Relaxed structures: P6222 TaGe2(10-11) on P63/mmc Ru(10-10)

2 cells of TaGe2(10-11) on 7 of Ru(10-10), with [1-210] along [1-21-3]; the film is strained by +2.0% and +0.1% in the plane and −0.2% along its normal. The learned potential PET-MAD placed the film on the substrate, for up to three pairs of terminations. DFT then relaxed up to 6 Å on each side of the interface, with the rest of the substrate held and the rest of the film rigid, and the same atoms of each slab alone.

The interface (48 Ge, 70 Ru and 24 Ta atoms), relaxed in r2SCAN+rVV10:
142
Lattice="2.6992 4.2669 0 -13.4958 8.5338 0 0 0 38.4" pbc="T T F"
Ru -2.698 3.196 6.749
Ru 0.001 3.196 6.749
Ru -10.796 7.463 6.749
Ru -8.096 7.463 6.749
Ru -5.397 7.463 6.749
Ru -2.698 7.463 6.749
Ru -10.796 11.73 6.749
Ru -1.348 1.063 7.411
Ru -6.746 5.33 7.411
Ru -4.047 5.33 7.411
Ru -1.348 5.33 7.411
Ru -12.144 9.597 7.411
Ru -9.445 9.597 7.411
Ru -6.746 9.597 7.411
Ru -4.05 3.199 8.935
Ru -1.35 3.199 8.935
Ru 1.349 3.199 8.935
Ru -9.448 7.466 8.935
Ru -6.749 7.466 8.935
Ru -4.05 7.466 8.935
Ru -9.448 11.732 8.935
Ru 0 1.065 9.704
Ru -8.098 5.332 9.704
Ru -5.399 5.332 9.704
Ru -2.699 5.332 9.704
Ru 0 5.332 9.704
Ru -10.797 9.598 9.704
Ru -8.098 9.598 9.704
Ru -2.7 3.2 11.289
Ru -0.001 3.2 11.289
Ru -10.797 7.466 11.289
Ru -8.098 7.466 11.289
Ru -5.399 7.466 11.289
Ru -2.7 7.466 11.289
Ru -10.797 11.733 11.289
Ru -9.455 9.6 12.045
Ru -6.745 9.6 12.04
Ru -1.356 1.058 12.069
Ru -6.734 5.337 12.053
Ru -4.038 5.337 12.056
Ru -1.353 5.332 12.075
Ru -12.152 9.593 12.068
Ru -4.057 3.212 13.618
Ru -1.376 3.194 13.629
Ru 1.324 3.181 13.65
Ru -9.439 7.462 13.602
Ru -6.728 7.476 13.614
Ru -4.031 7.47 13.612
Ru -9.476 11.711 13.646
Ru -8.071 5.337 14.301
Ru -8.095 9.586 14.337
Ru -5.374 5.343 14.395
Ru -0.026 5.339 14.408
Ru -10.822 9.578 14.357
Ru -0.032 1.047 14.451
Ru -2.688 5.346 14.453
Ru -2.704 3.226 15.927
Ru -0.069 3.225 15.899
Ru -10.801 7.419 15.859
Ru -8.051 7.47 15.893
Ru -5.32 7.502 15.869
Ru -2.665 7.517 15.897
Ru -10.842 11.636 15.971
Ru -6.702 9.667 16.578
Ru -6.686 5.473 16.663
Ru -12.167 9.429 16.689
Ru -9.454 9.438 16.714
Ru -1.35 1.018 16.767
Ru -1.338 5.366 16.9
Ru -3.989 5.458 16.901
Ge 0.702 2.735 18.12
Ge -9.354 11.402 18.086
Ge -5.235 8.428 18.172
Ge -4.75 3.649 18.261
Ta -2.093 2.996 18.445
Ta -7.894 9.029 18.692
Ta -0.265 0.268 19.174
Ta -5.867 6.202 19.198
Ge -0.196 4.76 19.372
Ge -8.496 6.495 19.408
Ta -2.617 5.775 19.644
Ta -10.523 8.169 19.869
Ge -11.671 10.469 20.301
Ge -3.825 8.026 20.351
Ge -0.831 2.092 20.925
Ge -3.216 3.327 20.885
Ge -6.436 8.212 20.98
Ge -8.624 9.885 21.01
Ge -4.475 5.514 21.541
Ge -9.798 12.143 21.579
Ge -1.222 5.059 22.009
Ta 1.099 3.763 22.143
Ta -7.074 5.688 22.135
Ge -9.285 7.166 22.067
Ta -2.463 7.325 22.757
Ta -10.525 9.488 22.802
Ta -1.925 2.535 23.316
Ge -5.077 7.453 23.342
Ge 0.354 1.138 23.363
Ta -7.322 8.938 23.367
Ge -3.159 4.834 23.921
Ge -8.558 11.234 23.921
Ge -5.745 5.005 24.524
Ge -11.143 11.405 24.524
Ge 0.117 4.289 24.552
Ge -7.981 6.422 24.552
Ge -1.147 6.549 25.153
Ge -9.245 8.682 25.153
Ge -0.621 1.715 25.731
Ta -3.753 6.702 25.735
Ge -6.019 8.115 25.731
Ta -11.851 8.835 25.735
Ta -1.859 4.013 26.338
Ta -7.258 10.413 26.338
Ta 1.389 3.461 26.917
Ge -4.473 4.149 26.947
Ta -6.708 5.594 26.917
Ge -9.872 10.549 26.947
Ge 0.172 5.702 27.552
Ge -7.926 7.835 27.552
Ge -4.669 7.349 28.145
Ge -12.766 9.482 28.145
Ge -2.4 5.886 28.151
Ge -10.498 8.019 28.151
Ge -0.512 3.232 28.855
Ge -5.911 9.632 28.855
Ta -3.145 3.349 29.203
Ta -8.543 9.75 29.203
Ge -5.387 4.766 29.378
Ge -10.785 11.166 29.378
Ta 1.434 4.907 29.909
Ta -6.663 7.04 29.909
Ta -3.411 6.481 30.469
Ta -11.509 8.615 30.469
Ge -1.18 5.08 30.776
Ge -9.277 7.214 30.776
Ge 0.819 2.396 31.178
Ge -4.579 8.796 31.178
Ge -2.035 2.58 31.632
Ge -7.433 8.98 31.632
Ge -4.271 4.034 31.678
Ge -9.669 10.435 31.678

The strained slab of P6222 TaGe2(10-11) alone (48 Ge and 24 Ta atoms), relaxed in r2SCAN+rVV10:
72
Lattice="2.6992 4.2669 0 -13.4958 8.5338 0 0 0 26.88" pbc="T T F"
Ge 0.27 2.354 6.483
Ge -5.129 8.755 6.483
Ge -4.3 4.29 7.104
Ge -9.698 10.691 7.104
Ta -2.277 2.673 7.354
Ta -7.675 9.073 7.354
Ta 2.319 4.275 7.912
Ge -0.302 4.393 7.949
Ta -5.779 6.409 7.912
Ge -8.4 6.527 7.949
Ta -2.434 5.871 8.45
Ta -10.532 8.005 8.45
Ge -3.774 8.131 8.681
Ge -11.871 10.265 8.681
Ge -0.905 1.956 9.59
Ge -3.187 3.342 9.641
Ge -6.304 8.357 9.59
Ge -8.585 9.743 9.641
Ge -4.39 5.599 10.194
Ge -9.789 12 10.194
Ta 1.113 3.613 10.682
Ge -1.164 4.99 10.677
Ta -6.984 5.747 10.682
Ge -9.261 7.123 10.677
Ta -2.422 7.297 11.402
Ta -10.52 9.431 11.402
Ge 0.376 1.06 11.957
Ta -1.881 2.496 12.006
Ge -5.022 7.461 11.957
Ta -7.279 8.897 12.006
Ge -3.126 4.793 12.542
Ge -8.524 11.193 12.542
Ge -5.712 4.964 13.145
Ge -11.11 11.365 13.145
Ge 0.151 4.248 13.173
Ge -7.947 6.382 13.173
Ge -1.114 6.508 13.774
Ge -9.211 8.642 13.774
Ge -0.587 1.674 14.352
Ta -3.72 6.661 14.357
Ge -5.985 8.075 14.352
Ta -11.817 8.794 14.357
Ta -1.826 3.972 14.96
Ta -7.224 10.373 14.96
Ta 1.423 3.42 15.539
Ta -6.675 5.554 15.539
Ge -4.44 4.108 15.569
Ge -9.838 10.508 15.569
Ge 0.206 5.661 16.173
Ge -7.892 7.795 16.173
Ge -2.366 5.845 16.772
Ge -4.635 7.308 16.767
Ge -10.464 7.979 16.772
Ge -12.732 9.442 16.767
Ge -0.478 3.191 17.477
Ge -5.877 9.592 17.477
Ta -3.111 3.309 17.824
Ta -8.509 9.709 17.824
Ge -5.353 4.725 17.999
Ge -10.752 11.126 17.999
Ta 1.468 4.866 18.531
Ta -6.63 7 18.531
Ta -3.378 6.441 19.09
Ta -11.475 8.574 19.09
Ge -1.146 5.04 19.397
Ge -9.243 7.173 19.397
Ge 0.853 2.356 19.799
Ge -4.546 8.756 19.799
Ge -2.001 2.539 20.253
Ge -4.237 3.994 20.299
Ge -7.4 8.94 20.253
Ge -9.636 10.394 20.299

The interface (48 Ge, 70 Ru and 24 Ta atoms), relaxed in r2SCAN+rVV10:
142
Lattice="2.6992 4.2669 0 -13.4958 8.5338 0 0 0 38.4" pbc="T T F"
Ru -2.698 3.196 6.589
Ru 0.001 3.196 6.589
Ru -10.796 7.463 6.589
Ru -8.096 7.463 6.589
Ru -5.397 7.463 6.589
Ru -2.698 7.463 6.589
Ru -10.796 11.73 6.589
Ru -1.348 1.063 7.25
Ru -6.746 5.33 7.25
Ru -4.047 5.33 7.25
Ru -1.348 5.33 7.25
Ru -12.144 9.597 7.25
Ru -9.445 9.597 7.25
Ru -6.746 9.597 7.25
Ru -4.05 3.199 8.774
Ru -1.35 3.199 8.774
Ru 1.349 3.199 8.774
Ru -9.448 7.466 8.774
Ru -6.749 7.466 8.774
Ru -4.05 7.466 8.774
Ru -9.448 11.732 8.774
Ru 0 1.065 9.543
Ru -8.098 5.332 9.543
Ru -5.399 5.332 9.543
Ru -2.699 5.332 9.543
Ru 0 5.332 9.543
Ru -10.797 9.598 9.543
Ru -8.098 9.598 9.543
Ru -2.7 3.2 11.128
Ru -0.001 3.2 11.128
Ru -10.797 7.466 11.128
Ru -8.098 7.466 11.128
Ru -5.399 7.466 11.128
Ru -2.7 7.466 11.128
Ru -10.797 11.733 11.128
Ru -1.353 1.059 11.904
Ru -6.749 5.335 11.893
Ru -4.04 5.337 11.893
Ru -1.34 5.325 11.892
Ru -12.158 9.606 11.905
Ru -9.452 9.6 11.896
Ru -6.745 9.604 11.888
Ru -4.041 3.194 13.43
Ru -6.733 7.481 13.446
Ru -1.356 3.177 13.459
Ru 1.331 3.211 13.49
Ru -9.44 7.463 13.464
Ru -4.036 7.477 13.473
Ru -9.492 11.746 13.457
Ru -8.048 5.344 14.224
Ru -5.379 5.329 14.216
Ru -2.666 5.303 14.206
Ru -0.026 5.337 14.25
Ru -10.826 9.618 14.215
Ru -8.115 9.608 14.23
Ru -0.023 1.081 14.315
Ru -2.654 7.414 15.671
Ru -10.825 7.506 15.663
Ru -5.409 7.459 15.745
Ru -2.675 3.169 15.761
Ru -0.03 3.246 15.758
Ru -8.05 7.476 15.75
Ru -10.835 11.727 15.759
Ru -3.984 5.236 16.476
Ru -9.419 9.648 16.538
Ru -6.765 9.663 16.474
Ru -6.633 5.317 16.571
Ru -12.186 9.552 16.603
Ru -1.371 1.086 16.726
Ru -1.362 5.361 16.734
Ge -3.92 7.264 17.789
Ge -9.588 7.561 17.78
Ge -9.627 11.618 18.047
Ge 0.603 2.882 18.063
Ta -2.345 3.257 18.41
Ge -5.341 9.284 18.484
Ge -4.69 4.54 18.746
Ta -7.913 9.458 18.889
Ta -0.451 0.552 19.249
Ge -0.412 5.029 19.174
Ta -5.95 6.804 19.52
Ta -2.653 6.316 19.912
Ta -10.743 8.406 20.046
Ge -8.507 6.946 20.101
Ge -11.89 10.796 20.382
Ge -6.612 4.259 20.646
Ge -3.27 3.722 21.041
Ge -1.024 2.365 21.052
Ge -6.535 8.724 21.229
Ge -8.857 10.224 21.151
Ge -4.537 5.965 21.782
Ge -12.698 8.217 21.762
Ge -1.301 5.453 22.2
Ta 0.93 4.044 22.363
Ta -7.16 6.164 22.394
Ge -9.472 7.574 22.389
Ta -5.257 3.47 22.967
Ta -10.694 9.866 23.005
Ge 0.199 1.478 23.567
Ta -2.049 2.927 23.558
Ge -5.199 7.878 23.567
Ta -7.447 9.327 23.558
Ge -3.301 5.213 24.142
Ge -11.398 7.346 24.142
Ge -5.886 5.384 24.745
Ge -11.285 11.784 24.745
Ge -0.024 4.668 24.773
Ge -8.121 6.802 24.773
Ge -3.987 2.661 25.373
Ge -9.386 9.061 25.373
Ge -0.762 2.094 25.952
Ta -3.894 7.081 25.956
Ge -6.16 8.495 25.952
Ta -11.992 9.214 25.956
Ta -1.996 4.385 26.54
Ta -10.093 6.518 26.54
Ta 1.225 3.838 27.163
Ge -4.606 4.513 27.15
Ta -6.873 5.971 27.163
Ge -10.004 10.914 27.15
Ge -2.683 1.842 27.764
Ge -8.082 8.242 27.764
Ge -2.562 6.262 28.345
Ge -10.659 8.395 28.345
Ge 0.592 1.334 28.358
Ge -4.806 7.734 28.358
Ge -0.702 3.631 29.145
Ge -8.799 5.764 29.145
Ta -3.309 3.76 29.459
Ge -5.596 5.143 29.502
Ta -8.708 10.16 29.459
Ge -10.995 11.543 29.502
Ta -1.371 1.006 30.111
Ta -6.77 7.406 30.111
Ta -3.517 6.814 30.689
Ta -11.614 8.948 30.689
Ge -1.158 5.71 30.905
Ge -9.255 7.843 30.905
Ge 0.57 2.766 31.363
Ge -7.528 4.899 31.363
Ge -4.717 4.616 31.817
Ge -10.115 11.016 31.817

The strained slab of P6222 TaGe2(10-11) alone (48 Ge and 24 Ta atoms), relaxed in r2SCAN+rVV10:
72
Lattice="2.6992 4.2669 0 -13.4958 8.5338 0 0 0 28" pbc="T T F"
Ge -1.209 5.274 6.896
Ge -9.307 7.407 6.896
Ge 0.293 2.916 7.349
Ge -7.805 5.049 7.349
Ge -4.363 4.817 7.857
Ge -9.761 11.218 7.857
Ta -2.442 3.066 8.051
Ta -7.84 9.467 8.051
Ta -0.462 0.44 8.676
Ta -5.861 6.841 8.676
Ge -0.327 4.771 9.216
Ge -8.424 6.904 9.216
Ta -2.527 6.325 9.296
Ta -10.625 8.458 9.296
Ge -6.507 4.305 9.588
Ge -11.905 10.705 9.588
Ge -1.01 2.383 10.377
Ge -3.286 3.801 10.402
Ge -6.409 8.783 10.377
Ge -8.684 10.201 10.402
Ge -4.519 6.04 11.012
Ge -12.617 8.174 11.012
Ta 0.989 4.008 11.57
Ge -1.286 5.455 11.602
Ta -7.108 6.142 11.57
Ge -9.383 7.589 11.602
Ta -5.24 3.485 12.204
Ta -10.639 9.885 12.204
Ge 0.253 1.481 12.81
Ta -1.996 2.931 12.801
Ge -5.146 7.882 12.81
Ta -7.394 9.331 12.801
Ge -3.247 5.216 13.384
Ge -11.345 7.35 13.384
Ge 0.029 4.672 14.016
Ge -5.833 5.388 13.988
Ge -8.068 6.805 14.016
Ge -11.231 11.788 13.988
Ge -3.934 2.665 14.616
Ge -9.333 9.065 14.616
Ge -0.709 2.098 15.195
Ta -3.841 7.084 15.199
Ge -6.107 8.498 15.195
Ta -11.939 9.218 15.199
Ta -1.942 4.388 15.783
Ta -10.04 6.522 15.783
Ta 1.278 3.841 16.406
Ge -4.553 4.517 16.393
Ta -6.82 5.975 16.406
Ge -9.951 10.917 16.393
Ge -2.63 1.846 17.007
Ge -8.029 8.246 17.007
Ge 0.645 1.338 17.601
Ge -2.509 6.266 17.588
Ge -4.753 7.738 17.601
Ge -10.606 8.399 17.588
Ge -0.649 3.634 18.388
Ge -8.746 5.768 18.388
Ta -3.256 3.763 18.702
Ge -5.543 5.147 18.745
Ta -8.655 10.164 18.702
Ge -10.941 11.547 18.745
Ta -1.318 1.009 19.354
Ta -6.717 7.41 19.354
Ta -3.464 6.818 19.932
Ta -11.561 8.952 19.932
Ge -1.105 5.714 20.148
Ge -9.202 7.847 20.148
Ge 0.623 2.77 20.606
Ge -7.475 4.903 20.606
Ge -4.663 4.619 21.06
Ge -10.062 11.02 21.06

The interface (48 Ge, 70 Ru and 24 Ta atoms), relaxed in r2SCAN+rVV10:
142
Lattice="2.6992 4.2669 0 -13.4958 8.5338 0 0 0 38.4" pbc="T T F"
Ru -2.698 3.196 6.681
Ru 0.001 3.196 6.681
Ru -10.796 7.463 6.681
Ru -8.096 7.463 6.681
Ru -5.397 7.463 6.681
Ru -2.698 7.463 6.681
Ru -10.796 11.73 6.681
Ru -1.348 1.063 7.342
Ru -6.746 5.33 7.342
Ru -4.047 5.33 7.342
Ru -1.348 5.33 7.342
Ru -12.144 9.597 7.342
Ru -9.445 9.597 7.342
Ru -6.746 9.597 7.342
Ru -4.05 3.199 8.866
Ru -1.35 3.199 8.866
Ru 1.349 3.199 8.866
Ru -9.448 7.466 8.866
Ru -6.749 7.466 8.866
Ru -4.05 7.466 8.866
Ru -9.448 11.732 8.866
Ru 0 1.065 9.636
Ru -8.098 5.332 9.636
Ru -5.399 5.332 9.636
Ru -2.699 5.332 9.636
Ru 0 5.332 9.636
Ru -10.797 9.598 9.636
Ru -8.098 9.598 9.636
Ru -2.7 3.2 11.22
Ru -0.001 3.2 11.22
Ru -10.797 7.466 11.22
Ru -8.098 7.466 11.22
Ru -5.399 7.466 11.22
Ru -2.7 7.466 11.22
Ru -10.797 11.733 11.22
Ru -1.337 1.068 11.995
Ru -6.752 5.325 11.973
Ru -4.064 5.328 11.981
Ru -1.347 5.335 11.981
Ru -12.142 9.606 12.001
Ru -9.453 9.605 11.992
Ru -6.748 9.598 12.001
Ru -6.751 7.449 13.538
Ru -9.442 7.468 13.545
Ru -4.054 3.2 13.557
Ru -1.34 3.212 13.566
Ru 1.375 3.205 13.575
Ru -4.05 7.454 13.553
Ru -9.449 11.744 13.568
Ru 0.01 1.075 14.35
Ru -8.092 5.311 14.329
Ru -5.423 5.323 14.299
Ru -2.721 5.339 14.275
Ru 0.032 5.346 14.291
Ru -8.09 9.59 14.327
Ru -10.793 9.611 14.374
Ru -2.738 3.225 15.832
Ru 0.053 3.21 15.809
Ru -8.132 7.421 15.827
Ru -5.423 7.416 15.781
Ru -10.771 7.465 15.772
Ru -2.734 7.492 15.886
Ru -10.805 11.767 15.897
Ru -1.375 5.33 16.43
Ru -4.086 5.305 16.601
Ru -6.772 9.454 16.608
Ru -1.388 1.211 16.721
Ru -9.423 9.676 16.717
Ru -12.103 9.668 16.831
Ru -6.806 5.236 16.95
Ge -0.31 4.066 18.126
Ge -8.464 6.747 18.149
Ge -11.069 7.746 18.091
Ge -2.62 6.233 18.242
Ge -5.473 6.92 18.162
Ge 2.345 4.057 18.407
Ge -2.501 2.565 18.735
Ge -7.85 9.19 18.908
Ta -4.556 4.312 19.04
Ta -10.257 10.239 19.184
Ta 0.205 2.264 19.812
Ta -5.255 8.916 19.796
Ta -1.721 5.165 20.439
Ge -4.02 6.638 20.448
Ta -9.777 7.295 20.41
Ge -12.138 8.557 20.449
Ge 0.873 5.002 20.829
Ge -7.168 7.228 20.895
Ge -3.683 3.43 21.468
Ge -5.91 4.956 21.478
Ge -9.106 9.824 21.554
Ge -11.392 11.246 21.567
Ge -1.134 3.244 22.145
Ge -6.518 9.694 22.181
Ta 0.094 0.97 22.759
Ge -3.006 5.958 22.757
Ta -5.26 7.428 22.772
Ge -11.12 8.085 22.787
Ta -0.405 5.818 23.352
Ta -8.502 7.951 23.352
Ge 0.821 3.519 23.966
Ta -5.004 4.243 23.958
Ge -7.277 5.653 23.966
Ta -10.402 10.644 23.958
Ge -2.402 4.092 24.541
Ge -7.8 10.492 24.541
Ge -1.139 1.83 25.144
Ge -6.537 8.23 25.144
Ge -4.298 6.818 25.172
Ge -12.395 8.952 25.172
Ge -1.714 6.645 25.773
Ge -9.811 8.778 25.773
Ge 1.789 2.915 26.351
Ta -0.459 4.356 26.356
Ge -6.308 5.049 26.351
Ta -8.556 6.49 26.356
Ta -3.72 4.91 26.93
Ta -9.118 11.311 26.93
Ta -0.194 1.196 27.581
Ge -2.468 2.591 27.624
Ta -5.592 7.596 27.581
Ge -7.866 8.991 27.624
Ge -3.012 7.468 28.137
Ge -11.109 9.602 28.137
Ge 0.481 3.767 28.727
Ge -1.797 5.189 28.684
Ge -7.617 5.9 28.727
Ge -9.895 7.323 28.684
Ge -5.03 5.767 29.581
Ge -10.428 12.167 29.581
Ta -3.759 3.472 29.875
Ta -9.157 9.873 29.875
Ge -1.596 2.046 30.319
Ge -6.995 8.446 30.319
Ta 1.04 1.885 30.469
Ta -4.358 8.286 30.469
Ta -0.883 4.556 30.952
Ta -8.981 6.69 30.952
Ge -2.905 6.173 31.213
Ge -11.002 8.306 31.213
Ge 1.668 4.297 31.74
Ge -6.429 6.43 31.74

The strained slab of P6222 TaGe2(10-11) alone (48 Ge and 24 Ta atoms), relaxed in r2SCAN+rVV10:
72
Lattice="2.6992 4.2669 0 -13.4958 8.5338 0 0 0 26.88" pbc="T T F"
Ge -0.704 4.335 6.527
Ge -2.821 5.811 6.524
Ge -8.793 6.481 6.535
Ge -10.921 7.944 6.525
Ge 2.065 4.118 7.047
Ge -6.037 6.25 7.048
Ge -2.446 2.694 7.568
Ge -7.843 9.092 7.558
Ta -4.683 4 7.757
Ta -10.081 10.4 7.757
Ta 0.132 2.448 8.352
Ta -5.266 8.848 8.353
Ge -3.991 6.562 8.798
Ge -12.088 8.696 8.799
Ta -1.708 5.175 9.039
Ta -9.806 7.308 9.04
Ge 0.891 5.011 9.351
Ge -7.207 7.147 9.352
Ge -3.694 3.449 10.103
Ge -5.944 4.895 10.08
Ge -9.092 9.849 10.102
Ge -11.342 11.295 10.08
Ge -1.139 3.264 10.724
Ge -6.537 9.665 10.724
Ta 0.092 0.995 11.302
Ge -3.059 5.962 11.284
Ta -5.305 7.395 11.302
Ge -11.156 8.095 11.285
Ta -0.437 5.817 11.916
Ta -8.534 7.95 11.916
Ge 0.789 3.518 12.531
Ta -5.035 4.242 12.522
Ge -7.309 5.652 12.531
Ta -10.434 10.643 12.522
Ge -2.433 4.091 13.105
Ge -7.832 10.491 13.105
Ge -1.171 1.829 13.708
Ge -4.33 6.817 13.736
Ge -6.569 8.229 13.708
Ge -12.427 8.951 13.736
Ge -1.746 6.644 14.337
Ge -9.843 8.777 14.337
Ge 1.758 2.914 14.915
Ta -0.491 4.355 14.92
Ge -6.34 5.048 14.915
Ta -8.588 6.489 14.92
Ta -3.752 4.909 15.495
Ta -9.15 11.31 15.495
Ta -0.226 1.195 16.145
Ta -5.624 7.595 16.145
Ge -2.499 2.59 16.188
Ge -7.898 8.99 16.188
Ge -3.043 7.467 16.701
Ge -11.141 9.601 16.701
Ge -1.829 5.188 17.248
Ge -9.927 7.322 17.248
Ge 0.449 3.765 17.291
Ge -7.649 5.899 17.291
Ge -5.062 5.766 18.145
Ge -10.46 12.166 18.145
Ta -3.79 3.471 18.439
Ta -9.189 9.872 18.439
Ge -1.628 2.045 18.883
Ge -7.027 8.445 18.883
Ta 1.008 1.884 19.033
Ta -4.39 8.285 19.033
Ta -0.915 4.555 19.516
Ta -9.012 6.689 19.516
Ge -2.937 6.172 19.777
Ge -11.034 8.305 19.777
Ge 1.636 4.296 20.304
Ge -6.461 6.429 20.304
